Relaxed structures from a DFT study of a free-standing (101) film of 5 cation layers cut from tetragonal (P42/nmc) ZrO2; indexed on a 3.6 × 3.6 × 5.2 Å cell, with 6 H2O taken up on each face per 45 Å² cell

They can include metastable forms, forms that only their symmetry keeps from distorting, and reference structures, such as a clean host or a free molecule. Many lattices were held, and may come from another functional. Learned potentials proposed many of the starting structures, and made any amorphous part.

A film (24 H, 52 O and 20 Zr atoms), relaxed in r2SCAN+rVV10:
96
Lattice="7.1895 0 0 3.5947 6.3247 0 0 0 34.9" pbc="T T F"
H 7.335 6.07 7.009
H 10.13 6.087 7.395
O 7.988 5.881 7.689
O 3.834 5.972 7.748
H 7.707 5.019 8.092
H 3.817 5.051 8.099
H 1.467 1.127 8.672
H 5.195 1.11 8.708
H 6.44 3.178 9.042
H 2.841 3.116 9.065
O 7.239 3.753 9.136
H 4.368 3.015 9.162
H 7.958 3.044 9.152
O 3.629 3.703 9.168
O 1.748 1.797 9.309
O 5.383 1.82 9.337
H 3.601 0.03 9.511
H 7.165 0.008 9.519
O 3.573 0.013 10.477
O 7.164 0.005 10.496
O 5.412 3.621 11.165
O 8.998 3.618 11.154
Zr 1.806 1.399 11.404
Zr 5.409 1.404 11.427
Zr 3.612 4.455 11.556
Zr 7.209 4.466 11.565
O 3.599 2.119 12.084
O 7.204 2.12 12.096
O 5.388 5.889 12.376
O 8.959 5.881 12.379
O 3.592 4.364 13.579
O 7.184 4.362 13.586
O 1.804 1.656 13.929
O 5.397 1.662 13.911
Zr 5.394 5.697 14.449
Zr 3.6 2.484 14.503
Zr 7.196 2.482 14.503
Zr 8.987 5.694 14.451
O 3.599 0.194 15.06
O 7.189 0.193 15.058
O 5.387 3.825 15.373
O 8.986 3.825 15.373
O 3.595 2.343 16.555
O 7.189 2.343 16.554
O 5.393 5.963 16.863
O 8.987 5.962 16.865
Zr 5.391 3.664 17.427
Zr 8.986 3.664 17.429
Zr 3.596 0.472 17.47
Zr 7.19 0.471 17.469
O 3.594 4.498 18.033
O 7.188 4.496 18.035
O 1.798 1.792 18.342
O 5.392 1.792 18.342
O 3.6 0.31 19.524
O 7.19 0.311 19.524
O 5.388 3.941 19.839
O 8.987 3.942 19.84
Zr 1.791 1.653 20.392
Zr 5.386 1.651 20.393
Zr 3.595 4.766 20.449
Zr 7.187 4.763 20.451
O 3.589 2.474 20.985
O 7.183 2.478 20.97
O 5.397 6.097 21.311
O 8.989 6.095 21.319
O 3.622 4.579 22.519
O 7.192 4.572 22.521
O 1.783 2.014 22.799
O 5.387 2.016 22.812
Zr 5.374 5.994 23.332
Zr 8.971 6.004 23.342
Zr 3.578 2.73 23.469
Zr 7.182 2.735 23.49
O 3.576 0.513 23.732
O 7.179 0.517 23.742
O 5.414 4.121 24.419
O 9.012 4.128 24.399
H 5.387 4.103 25.385
H 9.01 4.125 25.376
O 3.603 2.315 25.559
O 7.239 2.337 25.585
O 5.36 0.433 25.729
H 1.029 1.09 25.743
H 4.619 1.12 25.735
O 1.748 0.381 25.76
H 6.147 1.021 25.83
H 2.547 0.956 25.854
H 3.792 3.024 26.188
H 7.52 3.008 26.222
H 4.873 5.44 26.804
H 8.767 5.409 26.792
O 8.752 4.486 27.14
O 4.591 4.579 27.209
H 9.646 4.371 27.494
H 5.242 4.392 27.891

A film (24 H, 52 O and 20 Zr atoms), relaxed in r2SCAN+rVV10:
96
Lattice="7.1895 0 0 3.5947 6.3247 0 0 0 35" pbc="T T F"
H 3.729 6.08 6.999
H 6.53 6.093 7.369
O 4.385 5.889 7.676
O 7.425 5.978 7.718
H 4.106 5.024 8.077
H 7.409 5.058 8.072
H 5.062 1.134 8.649
H 1.598 1.118 8.687
H 6.434 3.123 9.044
H 2.843 3.181 9.021
H 4.362 3.048 9.131
H 7.961 3.023 9.141
O 7.221 3.711 9.148
O 3.641 3.757 9.115
O 1.787 1.828 9.315
O 5.342 1.805 9.287
H 3.57 0.016 9.493
H 7.196 0.039 9.488
O 3.569 0.013 10.47
O 7.167 0.02 10.454
O 5.401 3.623 11.13
O 9.004 3.627 11.143
Zr 1.813 1.41 11.405
Zr 5.399 1.405 11.382
Zr 3.612 4.471 11.539
Zr 7.204 4.462 11.529
O 3.608 2.126 12.073
O 7.193 2.125 12.061
O 5.366 5.885 12.352
O 8.981 5.893 12.35
O 3.589 4.367 13.561
O 7.186 4.369 13.553
O 1.801 1.665 13.885
O 5.398 1.66 13.902
Zr 5.392 5.696 14.423
Zr 8.988 5.7 14.421
Zr 3.6 2.485 14.478
Zr 7.194 2.489 14.477
O 3.593 0.197 15.03
O 7.193 0.197 15.035
O 5.39 3.827 15.346
O 8.981 3.827 15.346
O 3.593 2.346 16.529
O 7.188 2.347 16.528
O 5.393 5.962 16.837
O 8.986 5.964 16.834
Zr 3.595 0.473 17.441
Zr 7.189 0.473 17.438
Zr 5.391 3.664 17.403
Zr 8.985 3.664 17.401
O 3.593 4.5 18.004
O 7.189 4.498 18.009
O 1.796 1.791 18.313
O 5.39 1.791 18.313
O 3.594 0.311 19.496
O 7.189 0.31 19.495
O 5.387 3.94 19.808
O 8.988 3.94 19.809
Zr 1.794 1.648 20.365
Zr 5.39 1.649 20.365
Zr 3.593 4.768 20.416
Zr 7.188 4.762 20.418
O 7.187 2.479 20.934
O 3.592 2.472 20.959
O 5.393 6.09 21.284
O 8.985 6.092 21.284
O 3.591 4.578 22.49
O 7.194 4.564 22.493
O 1.785 2.013 22.767
O 5.397 2.014 22.767
Zr 5.386 5.991 23.31
Zr 8.986 5.989 23.309
Zr 3.589 2.723 23.422
Zr 7.184 2.73 23.455
O 3.591 0.511 23.672
O 7.185 0.512 23.708
O 5.409 4.119 24.385
O 8.995 4.112 24.39
H 5.287 4.126 25.347
H 9.004 4.065 25.357
O 3.625 2.297 25.508
O 7.204 2.307 25.546
O 1.791 0.395 25.69
O 5.367 0.42 25.683
H 1.053 1.073 25.715
H 4.615 1.099 25.686
H 2.573 0.998 25.779
H 6.147 1.034 25.762
H 3.836 2.989 26.151
H 7.288 3.003 26.206
H 4.89 5.407 26.797
H 8.873 5.527 26.782
O 4.616 4.533 27.147
O 8.955 4.644 27.237
H 3.677 4.636 27.382
H 8.372 4.672 28.001

A film (24 H, 52 O and 20 Zr atoms), relaxed in r2SCAN+rVV10:
96
Lattice="7.1895 0 0 3.5947 6.3247 0 0 0 35.1" pbc="T T F"
H 4.172 5.817 6.981
H 8.867 5.839 7.584
O 3.587 5.833 7.743
O 7.926 5.938 7.817
H 3.679 4.949 8.194
H 7.659 5.062 8.167
H 1.723 1.143 8.763
H 5.153 1.159 8.817
H 2.839 3.11 9.212
H 6.412 3.139 9.193
H 7.932 3.074 9.25
H 4.371 3.052 9.281
O 3.617 3.728 9.287
O 7.192 3.747 9.277
O 1.787 1.84 9.424
O 5.36 1.849 9.462
H 3.702 0.016 9.624
H 7.172 0.082 9.614
O 3.58 0.025 10.587
O 7.182 0.035 10.581
O 5.394 3.634 11.299
O 8.99 3.633 11.264
Zr 1.802 1.415 11.515
Zr 5.397 1.422 11.549
Zr 3.594 4.482 11.663
Zr 7.194 4.478 11.662
O 3.589 2.13 12.205
O 7.201 2.133 12.204
O 5.388 5.905 12.478
O 8.992 5.891 12.481
O 3.597 4.377 13.687
O 7.189 4.38 13.687
O 1.799 1.664 14.036
O 5.395 1.671 14.011
Zr 3.597 2.495 14.606
Zr 7.193 2.497 14.606
Zr 5.394 5.707 14.551
Zr 8.989 5.701 14.554
O 3.6 0.204 15.161
O 7.188 0.203 15.164
O 5.393 3.831 15.474
O 8.987 3.832 15.475
O 3.597 2.351 16.657
O 7.191 2.351 16.657
O 5.395 5.967 16.961
O 8.988 5.965 16.965
Zr 5.394 3.667 17.529
Zr 8.989 3.667 17.532
Zr 3.597 0.477 17.568
Zr 7.192 0.476 17.566
O 3.597 4.503 18.133
O 7.19 4.501 18.137
O 1.799 1.792 18.44
O 5.394 1.792 18.44
O 3.597 0.312 19.623
O 7.192 0.311 19.623
O 5.391 3.939 19.937
O 8.991 3.94 19.935
Zr 1.797 1.647 20.492
Zr 5.393 1.649 20.491
Zr 3.596 4.767 20.546
Zr 7.19 4.762 20.548
O 3.595 2.473 21.085
O 7.191 2.478 21.064
O 5.396 6.089 21.411
O 8.989 6.091 21.411
O 3.594 4.577 22.619
O 7.196 4.565 22.621
O 1.79 2.012 22.895
O 5.4 2.013 22.895
Zr 5.39 5.991 23.436
Zr 8.99 5.988 23.435
Zr 3.593 2.722 23.553
Zr 7.188 2.729 23.581
O 3.595 0.51 23.802
O 7.189 0.511 23.834
O 5.411 4.119 24.512
O 8.998 4.111 24.517
H 5.291 4.128 25.475
H 9.006 4.065 25.484
O 3.629 2.297 25.639
O 7.206 2.306 25.673
O 1.795 0.395 25.822
O 5.373 0.418 25.814
H 1.057 1.071 25.846
H 4.62 1.095 25.819
H 2.577 0.999 25.91
H 6.151 1.035 25.89
H 3.839 2.988 26.283
H 7.284 3.002 26.333
H 4.904 5.407 26.932
H 8.888 5.522 26.906
O 4.634 4.532 27.284
O 8.972 4.637 27.358
H 3.693 4.633 27.515
H 8.386 4.66 28.119
